Relaxed point defects in AlGaP2 (P-4m2)

Each is one defect in a periodic cell, named by the atoms that it adds and removes. Nearby atoms may have rearranged, and its site needn't be the most stable one. Unless it was free, the lattice is the bulk crystal's, which may come from another functional.

P in place of one Al atom (Al23Ga24P49, charge +2), relaxed in r2SCAN:
96
Lattice="7.7337 0 -10.9256 3.8668 11.6005 -5.4628 7.7337 3.8668 10.9256" pbc="T T T"
P 9.673 7.76 -12.31
P 9.657 11.601 -12.263
P 13.541 11.606 -12.26
Al 11.595 7.749 -10.93
Al 11.597 11.601 -10.903
P 7.733 1.836 -9.624
P 7.741 5.766 -9.573
P 11.602 5.809 -9.575
P 11.586 9.669 -9.552
P 7.714 9.665 -9.536
P 15.481 13.549 -9.533
Ga 9.719 1.894 -8.189
Ga 9.676 5.79 -8.205
Ga 9.659 9.654 -8.179
Ga 13.526 9.665 -8.193
Ga 13.536 13.529 -8.179
P 5.808 3.844 -6.843
P 9.656 3.847 -6.846
P 5.811 7.704 -6.834
P 9.672 7.714 -6.822
P 13.534 7.735 -6.827
P 5.696 11.597 -6.768
P 9.624 11.6 -6.827
P 13.511 11.596 -6.824
Al 7.733 3.848 -5.465
Al 11.607 3.852 -5.475
Al 7.745 7.713 -5.464
Al 11.611 7.719 -5.456
Al 11.575 11.599 -5.461
Al 15.444 11.593 -5.469
Al 7.728 11.596 -5.415
P 3.867 9.769 -4.163
P 3.849 1.926 -4.073
P 7.731 1.932 -4.083
P 3.877 5.83 -4.11
P 7.745 5.785 -4.104
P 11.613 5.773 -4.085
P 7.748 9.653 -4.103
P 11.597 9.662 -4.107
P 15.463 9.67 -4.104
P 11.596 13.537 -4.106
P 15.448 13.522 -4.098
Ga 17.399 9.693 -2.756
Ga 5.794 1.94 -2.719
Ga 5.811 5.809 -2.743
Ga 9.675 5.8 -2.728
Ga 13.565 5.846 -2.741
Ga 5.852 9.709 -2.725
Ga 9.683 9.663 -2.725
Ga 13.529 9.683 -2.748
Ga 9.682 13.532 -2.726
Ga 13.512 13.532 -2.725
Ga 17.348 13.574 -2.728
P 1.95 3.894 -1.375
P 5.816 3.883 -1.368
P 9.711 3.87 -1.36
P 9.663 7.734 -1.364
P 5.779 7.757 -1.391
P 13.525 7.751 -1.368
P 9.672 11.599 -1.364
P 13.536 11.6 -1.365
P 13.639 3.868 -1.298
Al 15.472 7.732 -0.06
P 0.001 0 -0.001
Al 3.885 3.88 -0.007
Al 7.755 3.87 -0.003
Al 7.724 7.744 -0.014
Al 11.59 7.736 -0.004
Al 7.761 11.605 0.023
Al 11.603 11.583 -0.011
Al 15.462 11.595 -0.005
Al 11.605 3.866 0.054
P 7.722 5.807 1.35
P 11.597 13.53 1.346
P 3.881 1.943 1.357
P 11.58 5.809 1.368
P 7.725 9.665 1.362
P 11.594 9.661 1.36
Ga 5.798 5.807 2.724
Ga 9.638 5.805 2.734
Ga 13.482 5.76 2.737
Ga 9.658 9.649 2.717
Ga 13.532 9.639 2.706
Ga 9.702 13.484 2.727
Ga 13.494 13.476 2.723
P 5.8 3.871 4.088
P 9.658 3.869 4.095
P 9.668 7.735 4.101
P 9.653 11.583 4.099
Al 7.727 3.866 5.448
Al 11.6 11.598 5.406
Al 11.571 3.863 5.477
Al 7.731 7.746 5.45
Al 11.594 7.731 5.461
P 7.731 5.802 6.811
Ga 9.628 5.85 8.187

P in place of one Ga atom (Al24Ga23P49, charge +2), relaxed in r2SCAN:
96
Lattice="7.7337 0 -10.9256 3.8668 11.6005 -5.4628 7.7337 3.8668 10.9256" pbc="T T T"
P 13.536 11.698 -12.366
P 9.663 7.732 -12.288
P 9.654 11.592 -12.291
Al 7.766 3.901 -10.94
Al 11.597 7.755 -10.943
Al 11.557 11.643 -10.925
P 7.714 5.807 -9.569
P 11.618 5.819 -9.569
P 7.729 9.667 -9.566
P 11.612 9.696 -9.582
P 7.826 1.934 -9.489
P 15.47 13.542 -9.531
Ga 9.666 5.822 -8.265
P 9.662 1.932 -8.198
Ga 9.657 9.672 -8.203
Ga 13.532 9.674 -8.199
Ga 13.528 13.532 -8.17
Ga 5.782 1.937 -8.136
P 9.664 3.776 -6.906
P 5.796 11.601 -6.85
P 5.791 3.885 -6.829
P 5.795 7.739 -6.829
P 9.671 7.71 -6.832
P 13.534 7.743 -6.834
P 9.648 11.609 -6.797
P 13.524 11.597 -6.824
Al 7.691 3.827 -5.458
Al 11.639 3.826 -5.464
Al 7.728 7.712 -5.479
Al 11.608 7.72 -5.47
Al 3.901 11.562 -5.472
Al 7.689 11.552 -5.471
Al 11.598 11.587 -5.453
Al 15.455 11.595 -5.457
P 3.863 1.936 -4.107
P 7.725 1.934 -4.074
P 3.864 5.802 -4.101
P 7.749 5.776 -4.116
P 11.578 5.774 -4.125
P 7.746 9.648 -4.104
P 11.608 9.648 -4.098
P 3.841 9.659 -4.102
P 15.462 9.66 -4.101
P 11.556 13.53 -4.101
P 15.447 13.532 -4.1
Ga 5.795 9.646 -2.802
Ga 5.775 1.935 -2.719
Ga 5.792 5.797 -2.74
Ga 9.669 5.792 -2.731
Ga 13.529 5.789 -2.749
Ga 9.683 9.648 -2.734
Ga 13.543 9.655 -2.722
Ga 17.395 9.682 -2.749
Ga 9.675 13.533 -2.671
Ga 13.511 13.528 -2.731
Ga 17.372 13.521 -2.732
P 1.93 3.87 -1.388
P 9.663 3.87 -1.358
P 9.672 7.726 -1.367
P 5.809 7.761 -1.369
P 9.675 11.585 -1.366
P 13.523 11.597 -1.367
P 5.778 3.863 -1.334
P 13.546 3.891 -1.338
P 13.547 7.705 -1.349
Al 3.821 3.909 -0.006
Al 7.729 3.866 0.004
Al 11.598 3.861 0.004
Al 7.744 7.742 -0.006
Al 11.606 7.73 -0.003
Al 7.776 11.646 0.005
Al 11.608 11.599 0.009
Al 15.457 11.612 -0.014
P 7.708 9.693 1.332
P 3.767 1.93 1.435
P 7.747 5.806 1.353
P 11.634 5.799 1.36
P 11.59 9.662 1.356
P 11.593 13.54 1.36
Ga 5.823 5.819 2.725
Ga 9.681 5.806 2.731
Ga 9.654 9.684 2.715
Ga 13.513 9.682 2.725
Ga 13.529 13.521 2.714
Ga 9.689 13.538 2.758
P 5.808 3.885 4.094
P 9.664 3.868 4.086
P 9.662 7.748 4.082
P 9.653 11.601 4.104
Al 11.592 11.587 5.449
Al 7.747 3.871 5.462
Al 11.581 3.864 5.464
Al 7.735 7.735 5.452
Al 11.581 7.741 5.46
P 7.726 5.804 6.819
Ga 9.66 5.801 8.17

Ga in place of one P atom (Al24Ga25P47, charge -2), relaxed in r2SCAN:
96
Lattice="7.7337 0 -10.9256 3.8668 11.6005 -5.4628 7.7337 3.8668 10.9256" pbc="T T T"
Ga 9.686 9.684 -13.656
P 9.665 7.738 -12.298
P 9.64 11.594 -12.262
P 13.549 11.588 -12.262
Al 7.741 3.891 -10.937
Al 7.74 7.746 -10.924
Al 11.59 7.725 -10.926
Al 7.733 11.594 -10.914
Al 11.595 11.591 -10.941
Ga 7.731 1.934 -9.617
P 7.728 5.841 -9.569
P 11.582 5.793 -9.56
P 7.737 9.668 -9.563
P 11.602 9.66 -9.558
P 15.451 13.521 -9.587
Ga 5.845 1.925 -8.23
Ga 9.614 1.933 -8.22
Ga 5.809 5.779 -8.19
Ga 9.642 5.782 -8.188
Ga 5.814 9.66 -8.208
Ga 9.667 9.665 -8.191
Ga 13.536 9.66 -8.195
P 5.805 11.57 -6.851
P 5.774 3.867 -6.805
P 9.685 3.877 -6.794
P 5.799 7.731 -6.834
P 9.659 7.732 -6.823
P 13.532 7.729 -6.822
P 9.655 11.607 -6.827
P 13.536 11.603 -6.831
Al 3.868 3.863 -5.454
Al 7.727 3.867 -5.479
Al 11.596 3.881 -5.455
Al 3.873 7.717 -5.462
Al 7.723 7.738 -5.462
Al 11.592 7.732 -5.465
Al 7.715 11.617 -5.455
Al 11.594 11.609 -5.481
Al 15.473 11.604 -5.467
P 3.859 1.93 -4.095
P 7.729 1.93 -4.105
P 3.872 5.795 -4.107
P 7.736 5.801 -4.1
P 11.614 5.811 -4.086
P 3.87 9.624 -4.107
P 7.726 9.671 -4.096
P 11.578 9.68 -4.124
P 15.457 9.674 -4.104
P 11.626 13.536 -4.108
P 15.478 13.538 -4.102
Ga 1.95 5.811 -2.75
Ga 1.93 1.933 -2.711
Ga 5.795 1.934 -2.74
Ga 9.662 1.936 -2.745
Ga 5.801 5.797 -2.734
Ga 9.669 5.803 -2.734
Ga 13.538 5.806 -2.696
Ga 5.783 9.679 -2.726
Ga 9.657 9.669 -2.732
Ga 13.505 9.672 -2.75
Ga 9.689 13.534 -2.748
Ga 13.55 13.541 -2.735
P 13.526 3.831 -1.391
P 1.943 3.904 -1.396
P 5.791 3.865 -1.362
P 9.67 3.867 -1.366
P 5.794 7.73 -1.362
P 9.668 7.736 -1.36
P 13.527 7.774 -1.382
P 9.673 11.601 -1.362
P 13.538 11.608 -1.371
Al 3.848 3.847 0.006
Al 7.731 3.865 -0.012
Al 11.613 3.88 0
Al 7.728 7.725 -0.004
Al 11.611 7.717 0.007
Al 7.728 11.573 -0.003
Al 11.607 11.591 -0.002
P 3.897 1.933 1.391
P 7.699 5.793 1.36
P 11.563 5.797 1.381
P 7.743 9.649 1.372
P 11.598 9.66 1.367
P 11.594 13.524 1.359
Ga 5.775 5.789 2.731
Ga 9.64 5.794 2.712
Ga 9.671 9.651 2.741
Ga 9.639 13.526 2.71
P 5.805 3.864 4.108
P 9.663 3.871 4.103
P 9.662 7.721 4.106
P 9.67 11.595 4.095
Al 7.735 3.864 5.471
Al 7.733 7.731 5.47
Al 11.6 15.442 5.454
P 7.727 5.801 6.837
